Relaxed structures from a DFT study of an O vacancy holding one H in amorphous In-Ga-Zn oxide (In:Ga:Zn = 5:1:6)

They can include metastable forms and reference structures, such as a clean host or a free molecule. Learned potentials proposed many of the starting structures, and made any amorphous part.

A periodic cell (Ga6HIn30O89Zn36, charge +1), relaxed in r2SCAN:
162
Lattice="12.7773 0 0 0 12.7773 0 0 0 12.7773" pbc="T T T"
In 1.979 4.562 0.02
In 11.883 6.198 0.009
O 12.048 8.361 0.008
Zn 5.058 8.891 0.048
O 12.555 4.003 0.083
Zn 4.818 5.902 0.082
O 7.639 0.06 0.253
O 1.125 6.417 0.304
In 1.568 8.415 0.29
Zn 4.312 12.103 0.401
O 9.756 9.787 0.451
Zn 9.197 11.61 0.535
O 4.147 4.116 0.736
In 8.381 5.279 0.662
Zn 5.099 2.442 1.041
O 8.143 7.281 1.032
O 2.625 12.59 1.364
Zn 11.796 12.679 1.442
O 9.983 2.051 1.482
O 6.899 2.296 1.536
O 10.527 5.396 1.472
In 2.042 1.878 1.76
In 11.546 3.309 1.758
In 11.295 9.265 1.835
O 12.6 10.904 1.758
O 5.609 8.804 1.909
Zn 6.935 0.433 2.083
O 4.544 6.34 2.114
O 5.421 12.023 2.087
O 0.019 1.546 2.193
O 1.936 4.14 2.186
O 10.011 12.17 2.231
O 1.96 8.838 2.327
In 6.561 6.993 2.443
Ga 3.729 4.721 2.499
O 7.439 5.02 2.516
Zn 3.824 8.302 2.629
O 3.912 1.962 2.759
O 12.259 7.422 2.831
Zn 5.994 10.367 3.05
Zn 1.222 10.636 3.027
Zn 9.659 1.173 3.22
Zn 7.358 3.138 3.151
Ga 11.153 6.002 3.153
In 3.7 12.385 3.348
O 11.886 4.3 3.613
O 10.247 9.443 3.656
O 4.107 10.294 3.726
Zn 9.059 11.255 3.722
O 7.936 0.337 3.818
Zn 1.096 4.256 3.963
Zn 0.258 0.932 4.098
O 9.106 3.275 4.078
In 1.142 7.751 4.125
O 1.627 12.258 4.14
O 7.524 10.067 4.175
O 3.82 4.37 4.283
Zn 8.392 5.233 4.329
Zn 8.787 8.28 4.319
O 9.925 6.455 4.395
O 7.238 7.066 4.369
O 3.331 7.557 4.439
Ga 4.374 2.564 4.62
O 11.159 1.074 4.667
O 1.337 2.478 4.669
O 6.234 2.839 4.745
O 0.656 9.728 4.784
O 4.692 0.603 4.93
O 1.322 5.832 5.122
In 10.753 3.141 5.277
In 11.344 9.812 5.411
In 6.806 0.839 5.517
In 3.956 9.277 5.528
O 9.619 11.186 5.718
In 3.467 5.871 5.844
O 11.816 7.854 6.062
In 1.375 11.379 6.214
Zn 10.414 6.404 6.313
Ga 1.962 2.372 6.386
Zn 6.714 3.855 6.425
O 8.232 5.161 6.383
O 8.702 8.292 6.418
In 7.643 10.217 6.36
O 3.789 2.622 6.454
In 6.967 6.975 6.497
O 3.347 10.973 6.479
Zn 3.94 0.044 6.628
O 11.353 4.619 6.617
O 5.489 5.505 6.578
Zn 0.394 5.336 6.749
O 5.713 8.752 6.665
In 10.618 12.738 6.681
O 12.139 11.253 6.83
O 6.576 11.95 6.755
O 1.805 0.606 6.918
H 12.194 8.004 6.949
O 2.834 8.02 7.031
O 10.47 1.979 7.103
O 7.263 2.095 7.168
O 0.881 3.436 7.425
O 3.124 5.181 7.786
Zn 8.847 5.225 8.282
O 10.327 6.647 8.28
Ga 1.353 8.131 8.288
In 11.749 3.004 8.371
O 0.629 6.357 8.447
In 4.4 8.498 8.384
O 8.062 10.034 8.432
O 4.358 0.467 8.461
Zn 4.606 2.39 8.465
Zn 4.922 5.239 8.524
Zn 5.74 11.889 8.507
O 9.728 0.024 8.734
In 8.595 1.835 8.715
In 9.023 8.208 8.726
Zn 12.719 10.158 8.709
O 7.561 6.679 8.801
O 1.58 11.209 8.789
In 1.966 0.486 9.048
O 9.598 3.665 9.073
O 5.808 3.702 9.237
In 1.874 4.347 9.191
O 4.739 10.326 9.256
O 12.743 1.277 9.511
Zn 11.799 6.085 9.481
O 2.831 2.429 9.557
O 4.886 6.891 9.582
O 2.561 8.47 9.726
In 8.96 11.147 9.909
O 12.624 4.06 9.955
O 11.414 10.716 10.033
O 6.858 11.9 10.255
In 2.886 10.56 10.434
In 11.394 0.005 10.521
Zn 6.59 6.895 10.535
O 7.563 1.836 10.687
Zn 3.223 6.934 10.711
O 9.329 9.033 10.655
Zn 6.02 10.202 10.734
Zn 6.846 3.802 10.881
Zn 10.233 4.094 10.906
O 2.692 5.127 10.934
O 2.535 12.627 11.037
O 10.764 5.948 11.092
O 10.713 2.161 11.191
Zn 3.373 1.629 11.282
Ga 6.603 0.453 11.508
In 0.042 2.369 11.491
Zn 11.061 9.467 11.528
O 9.635 12.335 11.534
O 6.622 8.599 11.566
O 6.465 5.483 11.922
O 8.625 3.843 12.042
O 1.589 10.151 12.032
O 4.541 10.604 12.034
O 5 1.086 12.248
O 12.529 0.303 12.362
In 9.027 1.737 12.436
Zn 8.403 8.588 12.421
O 1.987 2.429 12.464
O 3.685 7.547 12.518
Zn 1.349 11.967 12.637

A periodic cell (Ga6HIn30O89Zn36, charge +1), relaxed in HSE06:
162
Lattice="12.7773 0 0 0 12.7773 0 0 0 12.7773" pbc="T T T"
In 1.964 4.559 0.018
In 11.883 6.202 0.001
O 12.038 8.358 0.018
Zn 5.058 8.874 0.049
O 12.554 3.994 0.085
Zn 4.818 5.872 0.085
O 7.664 0.105 0.247
O 1.115 6.416 0.281
In 1.562 8.405 0.297
Zn 4.325 12.101 0.4
O 9.746 9.785 0.459
Zn 9.209 11.62 0.525
O 4.125 4.103 0.739
In 8.397 5.264 0.675
Zn 5.087 2.432 1.043
O 8.114 7.254 1.004
O 2.635 12.593 1.367
Zn 11.813 12.669 1.447
O 9.975 2.094 1.492
O 10.541 5.417 1.465
O 6.868 2.299 1.577
In 2.041 1.872 1.746
In 11.558 3.313 1.756
In 11.289 9.267 1.832
O 12.593 10.89 1.773
O 5.606 8.781 1.919
Zn 6.937 0.437 2.088
O 4.565 6.309 2.125
O 5.427 12.019 2.09
O 0.029 1.551 2.187
O 1.93 4.141 2.179
O 10.012 12.189 2.221
O 1.972 8.818 2.32
In 6.569 6.978 2.44
Ga 3.72 4.706 2.501
O 7.463 5.022 2.518
Zn 3.831 8.269 2.638
O 3.883 1.958 2.769
O 12.264 7.431 2.842
Zn 1.229 10.625 3.022
Ga 11.162 6.008 3.15
Zn 5.985 10.35 3.056
Zn 9.665 1.185 3.221
Zn 7.362 3.147 3.175
In 3.709 12.381 3.345
O 11.883 4.303 3.596
O 10.258 9.457 3.654
O 4.109 10.3 3.745
Zn 9.066 11.27 3.727
O 7.939 0.352 3.828
Zn 1.094 4.259 3.96
Zn 0.259 0.95 4.094
O 9.105 3.295 4.115
In 1.151 7.754 4.113
O 1.629 12.261 4.129
O 7.53 10.084 4.181
O 3.801 4.362 4.284
Zn 8.413 5.251 4.339
Zn 8.789 8.297 4.332
O 9.942 6.471 4.392
O 7.244 7.074 4.355
O 3.323 7.561 4.452
Ga 4.365 2.557 4.623
O 11.155 1.092 4.662
O 1.307 2.491 4.696
O 6.219 2.832 4.76
O 0.66 9.718 4.773
O 4.694 0.593 4.924
O 1.318 5.845 5.116
In 10.758 3.144 5.285
In 11.357 9.835 5.394
In 6.801 0.837 5.519
In 3.949 9.275 5.538
O 9.636 11.199 5.719
In 3.46 5.87 5.842
O 11.783 7.913 6.108
In 1.37 11.391 6.179
Zn 10.438 6.42 6.31
Ga 1.948 2.362 6.396
O 3.772 2.592 6.444
Zn 6.723 3.851 6.425
O 8.21 5.178 6.388
O 8.662 8.302 6.418
In 7.655 10.233 6.356
In 6.951 6.984 6.478
O 3.319 10.965 6.47
Zn 3.925 0.037 6.622
O 11.357 4.629 6.6
O 5.476 5.524 6.561
O 5.692 8.748 6.67
O 6.578 11.947 6.75
In 10.624 12.743 6.683
Zn 0.407 5.327 6.755
O 12.152 11.28 6.791
O 1.793 0.598 6.929
O 2.846 8.009 7.039
H 12.157 8.069 6.991
O 10.525 1.975 7.102
O 7.314 2.083 7.148
O 0.874 3.426 7.437
O 3.111 5.142 7.764
Zn 8.853 5.237 8.27
O 10.312 6.667 8.279
Ga 1.358 8.123 8.284
In 11.768 2.983 8.386
In 4.394 8.496 8.388
O 8.105 10.056 8.413
O 4.36 0.457 8.451
Zn 4.577 2.383 8.456
Zn 4.914 5.244 8.502
O 0.637 6.346 8.452
Zn 5.739 11.882 8.509
O 9.727 0.037 8.722
In 8.607 1.84 8.714
In 8.999 8.212 8.722
Zn 12.729 10.163 8.717
O 7.558 6.688 8.806
O 1.586 11.211 8.826
In 1.964 0.471 9.055
O 9.602 3.663 9.063
O 5.799 3.694 9.2
In 1.874 4.337 9.194
O 4.736 10.314 9.261
O 12.745 1.26 9.534
Zn 11.793 6.1 9.463
O 2.818 2.412 9.556
O 4.873 6.887 9.569
O 2.563 8.465 9.726
In 8.975 11.156 9.895
O 12.632 4.031 9.957
O 11.415 10.726 10.036
O 6.868 11.901 10.263
In 2.884 10.544 10.438
Zn 6.572 6.894 10.534
In 11.401 12.775 10.539
O 9.321 9.04 10.641
O 7.575 1.851 10.678
Zn 3.223 6.926 10.715
Zn 6.007 10.217 10.748
Zn 6.828 3.8 10.86
Zn 10.234 4.09 10.899
O 2.668 5.119 10.935
O 2.549 12.614 11.038
O 10.791 5.939 11.087
O 10.719 2.153 11.206
Zn 3.365 1.617 11.285
Ga 6.625 0.469 11.501
In 0.04 2.364 11.494
Zn 11.044 9.466 11.529
O 9.637 12.328 11.518
O 6.616 8.602 11.561
O 6.451 5.461 11.9
O 1.605 10.133 12.045
O 4.534 10.591 12.043
O 8.637 3.847 12.054
O 5.014 1.085 12.238
O 12.535 0.295 12.363
In 9.041 1.758 12.442
Zn 8.396 8.587 12.416
O 1.978 2.427 12.466
O 3.688 7.523 12.527
Zn 1.367 11.962 12.623

A periodic cell (Ga6HIn30O89Zn36, charge +1), relaxed in r2SCAN:
162
Lattice="12.7773 0 0 0 12.7773 0 0 0 12.7773" pbc="T T T"
In 1.937 4.607 0.034
O 12.489 4.008 0.125
O 11.867 8.337 0.072
Zn 5.079 8.685 0.091
O 7.66 0.102 0.268
In 1.244 8.483 0.385
Zn 4.298 12.043 0.396
O 9.617 9.755 0.472
Zn 9.133 11.592 0.598
In 8.291 5.155 0.692
O 4.243 4.099 0.799
O 7.904 7.145 0.909
Zn 5.117 2.395 1.121
O 10.249 1.681 1.339
O 2.604 12.6 1.309
Zn 11.674 0.036 1.413
O 10.481 5.453 1.502
O 12.514 10.983 1.605
O 6.893 2.293 1.694
In 2.016 1.901 1.775
In 11.359 3.348 1.778
In 11.179 9.367 1.885
O 5.501 8.803 1.978
Zn 6.936 0.411 2.11
O 1.941 4.207 2.143
O 5.418 11.998 2.061
O 0.002 1.631 2.19
O 1.914 8.959 2.268
O 9.958 12.058 2.318
O 4.43 6.402 2.425
In 6.431 6.952 2.443
Ga 3.736 4.748 2.506
O 7.419 4.996 2.607
Zn 3.675 8.246 2.656
O 3.882 1.917 2.777
O 12.263 7.46 2.775
Zn 1.16 10.718 2.878
Zn 5.91 10.346 3.099
Zn 9.649 1.119 3.243
Ga 11.146 6.057 3.16
Zn 7.359 3.136 3.314
In 3.706 12.444 3.288
O 11.856 4.334 3.603
O 10.195 9.439 3.719
O 7.911 0.286 3.846
Zn 9.004 11.23 3.814
O 9.277 3.053 3.877
Zn 1.059 4.277 3.92
O 4.078 10.42 3.884
O 1.6 12.393 3.966
Zn 0.17 1.04 4.058
O 7.444 10.09 4.231
O 3.768 4.301 4.279
O 7.212 7.133 4.341
Zn 8.743 8.311 4.337
Zn 8.31 5.35 4.364
O 9.92 6.444 4.436
In 0.88 7.822 4.371
O 3.05 7.681 4.492
O 0.504 9.957 4.636
O 1.299 2.507 4.651
Ga 4.382 2.551 4.653
O 11.152 1.066 4.826
O 4.703 0.584 4.92
O 6.239 2.826 4.903
O 1.276 5.773 5.15
In 10.71 3.188 5.348
In 6.826 0.793 5.535
In 11.285 9.745 5.535
In 3.817 9.291 5.593
In 3.375 5.888 5.761
O 9.57 11.181 5.807
O 12.099 7.875 5.901
In 1.208 11.577 5.897
Ga 1.924 2.309 6.347
O 8.091 5.064 6.311
Zn 10.739 6.549 6.253
O 3.729 2.568 6.44
O 8.636 8.358 6.419
In 7.506 10.228 6.379
O 5.344 5.686 6.471
In 6.897 7.009 6.46
O 3.044 10.931 6.615
Zn 4.195 12.483 6.552
Zn 6.73 3.693 6.708
O 11.33 4.654 6.656
O 5.622 8.812 6.679
O 6.285 11.898 6.747
In 10.62 12.739 6.718
Zn 0.428 5.281 6.811
O 12.136 11.233 6.922
O 1.53 0.613 6.962
O 7.572 1.88 7.135
O 2.781 8.022 7.11
O 10.532 2.036 7.307
O 0.94 3.412 7.448
O 3.045 5.151 7.731
Zn 8.888 5.325 8.085
H 2.329 10.857 8.07
O 10.307 6.737 8.184
Zn 4.499 2.338 8.296
Ga 1.281 8.086 8.31
O 4.292 0.379 8.382
Zn 4.857 5.284 8.362
In 4.38 8.431 8.433
In 12.054 2.728 8.486
O 0.648 6.295 8.527
O 7.944 10.114 8.454
O 5.88 3.656 8.643
Zn 12.695 10.077 8.64
Zn 5.743 11.86 8.641
O 7.513 6.769 8.668
In 8.967 8.281 8.653
In 8.8 1.82 8.783
O 9.806 12.709 8.777
O 1.749 11.095 8.853
In 2.133 0.446 9.024
O 8.85 3.875 9.32
In 1.962 4.338 9.256
O 4.71 10.278 9.316
Zn 11.757 6.201 9.399
O 0.149 1.105 9.57
O 2.93 2.407 9.579
O 4.855 6.793 9.585
O 2.54 8.425 9.793
O 12.769 3.935 10.03
In 8.902 11.15 9.957
O 11.507 10.644 10.055
Zn 7.022 3.783 10.288
Zn 6.612 6.851 10.444
O 6.813 11.897 10.355
In 11.451 12.688 10.477
O 9.296 9.061 10.615
In 2.932 10.447 10.617
O 7.572 1.845 10.699
O 10.677 2.131 10.74
Zn 10.147 4.131 10.802
Zn 3.159 6.924 10.79
Zn 6 10.159 10.801
O 2.932 5.006 11.01
O 10.758 5.95 10.974
O 2.579 12.565 11.05
Zn 3.338 1.61 11.35
In 0.001 2.361 11.548
O 6.616 8.519 11.512
Zn 11.008 9.451 11.527
Ga 6.591 0.511 11.567
O 6.653 5.194 11.593
O 9.689 12.309 11.573
O 1.46 10.151 12.039
O 4.522 10.453 12.131
O 12.491 0.365 12.331
O 4.98 1.067 12.303
In 9.154 1.638 12.321
O 9.157 3.719 12.414
Zn 4.881 5.479 12.354
Zn 8.348 8.535 12.416
O 1.971 2.463 12.486
O 3.972 7.183 12.513
In 11.79 6.147 12.738
O 1.067 6.491 12.682
Zn 1.283 11.981 12.66

A periodic cell (Ga6HIn30O89Zn36, charge +1), relaxed in HSE06:
162
Lattice="12.7773 0 0 0 12.7773 0 0 0 12.7773" pbc="T T T"
In 1.941 4.608 0.04
O 12.512 4.004 0.118
O 11.853 8.326 0.07
Zn 5.081 8.664 0.092
O 7.685 0.141 0.264
In 1.215 8.497 0.385
Zn 4.309 12.034 0.394
O 9.606 9.751 0.482
Zn 9.146 11.601 0.592
In 8.354 5.151 0.743
O 4.236 4.088 0.817
O 7.885 7.114 0.904
Zn 5.109 2.383 1.121
O 2.614 12.597 1.315
Zn 11.683 0.023 1.43
O 10.243 1.756 1.354
O 10.51 5.457 1.475
O 12.499 10.956 1.627
O 6.862 2.287 1.741
In 2.027 1.889 1.77
In 11.438 3.347 1.778
In 11.173 9.353 1.882
O 5.49 8.775 1.987
Zn 6.936 0.406 2.111
O 1.938 4.195 2.141
O 5.42 11.992 2.06
O 0.021 1.621 2.19
O 1.931 8.975 2.229
O 9.957 12.109 2.303
In 6.423 6.929 2.443
Ga 3.727 4.731 2.522
O 4.433 6.378 2.464
O 7.436 4.992 2.615
Zn 3.655 8.21 2.656
O 3.862 1.908 2.794
O 12.259 7.476 2.793
Zn 1.166 10.707 2.881
Ga 11.151 6.06 3.145
Zn 5.896 10.324 3.097
Zn 9.639 1.171 3.246
Zn 7.344 3.14 3.343
In 3.714 12.441 3.291
O 11.859 4.344 3.58
O 10.197 9.469 3.707
O 7.919 0.303 3.849
Zn 9.018 11.26 3.811
Zn 1.065 4.284 3.928
O 4.082 10.435 3.904
O 9.246 3.082 3.961
O 1.605 12.393 3.977
Zn 0.174 1.044 4.063
O 7.451 10.118 4.224
O 3.742 4.29 4.296
O 7.212 7.146 4.322
Zn 8.733 8.34 4.327
Zn 8.323 5.362 4.377
O 9.913 6.474 4.395
In 0.848 7.83 4.402
O 2.998 7.704 4.498
O 0.51 9.963 4.641
O 1.258 2.521 4.679
Ga 4.372 2.545 4.669
O 11.15 1.086 4.835
O 4.718 0.576 4.91
O 6.224 2.817 4.938
O 1.252 5.783 5.162
In 10.721 3.18 5.373
In 6.829 0.786 5.527
In 11.29 9.784 5.51
In 3.802 9.292 5.593
In 3.328 5.909 5.769
O 9.588 11.201 5.8
O 12.064 7.918 5.894
In 1.213 11.581 5.9
Zn 10.714 6.584 6.226
O 8.04 5.099 6.321
Ga 1.897 2.298 6.36
O 3.7 2.516 6.433
In 6.876 7.041 6.432
O 8.597 8.376 6.408
In 7.499 10.245 6.363
O 5.266 5.831 6.465
Zn 4.209 12.471 6.544
O 11.298 4.703 6.596
O 3.035 10.931 6.606
Zn 6.81 3.63 6.728
O 5.608 8.856 6.671
O 6.296 11.911 6.746
In 10.626 12.747 6.722
Zn 0.4 5.255 6.822
O 12.138 11.249 6.902
O 1.502 0.608 6.983
O 7.664 1.838 7.101
O 2.782 8.018 7.117
O 10.59 2.032 7.331
O 0.905 3.395 7.454
O 3.035 5.083 7.715
Zn 8.863 5.36 8.089
H 2.333 10.847 8.071
O 10.273 6.784 8.167
Zn 4.477 2.337 8.281
Zn 4.858 5.278 8.316
Ga 1.289 8.078 8.327
O 4.299 0.367 8.377
In 4.383 8.425 8.418
O 7.979 10.156 8.422
In 12.103 2.64 8.54
O 0.648 6.283 8.53
O 5.891 3.64 8.588
In 8.927 8.308 8.641
Zn 12.691 10.076 8.647
Zn 5.743 11.843 8.646
O 7.495 6.801 8.657
In 8.832 1.818 8.781
O 9.829 12.72 8.783
O 1.769 11.085 8.856
In 2.157 0.42 9.025
O 8.869 3.87 9.29
In 1.959 4.324 9.259
O 4.714 10.257 9.319
Zn 11.73 6.273 9.353
O 4.842 6.786 9.549
O 0.173 1.042 9.613
O 2.928 2.387 9.575
O 2.553 8.415 9.799
In 8.911 11.166 9.946
O 0.033 3.862 10.048
O 11.505 10.647 10.067
Zn 7.037 3.771 10.265
Zn 6.584 6.847 10.436
O 6.824 11.887 10.365
In 11.459 12.67 10.512
O 9.275 9.082 10.598
In 2.933 10.422 10.615
O 7.599 1.833 10.672
O 10.703 2.126 10.772
Zn 10.147 4.128 10.793
Zn 3.191 6.91 10.79
Zn 5.987 10.162 10.816
O 2.898 4.997 11.013
O 10.805 5.931 10.957
O 2.602 12.546 11.047
Zn 3.342 1.596 11.348
O 6.623 5.18 11.533
O 6.616 8.519 11.511
Zn 10.98 9.447 11.527
Ga 6.617 0.518 11.558
In 0.024 2.339 11.57
O 9.689 12.313 11.568
O 1.458 10.144 12.029
O 4.508 10.434 12.135
O 5.001 1.061 12.291
In 9.174 1.657 12.326
Zn 4.894 5.434 12.348
O 12.498 0.356 12.353
O 9.083 3.732 12.363
Zn 8.334 8.53 12.426
O 1.984 2.455 12.5
O 4.006 7.142 12.512
Zn 1.311 11.98 12.642
In 11.814 6.141 12.713
O 1.072 6.496 12.731
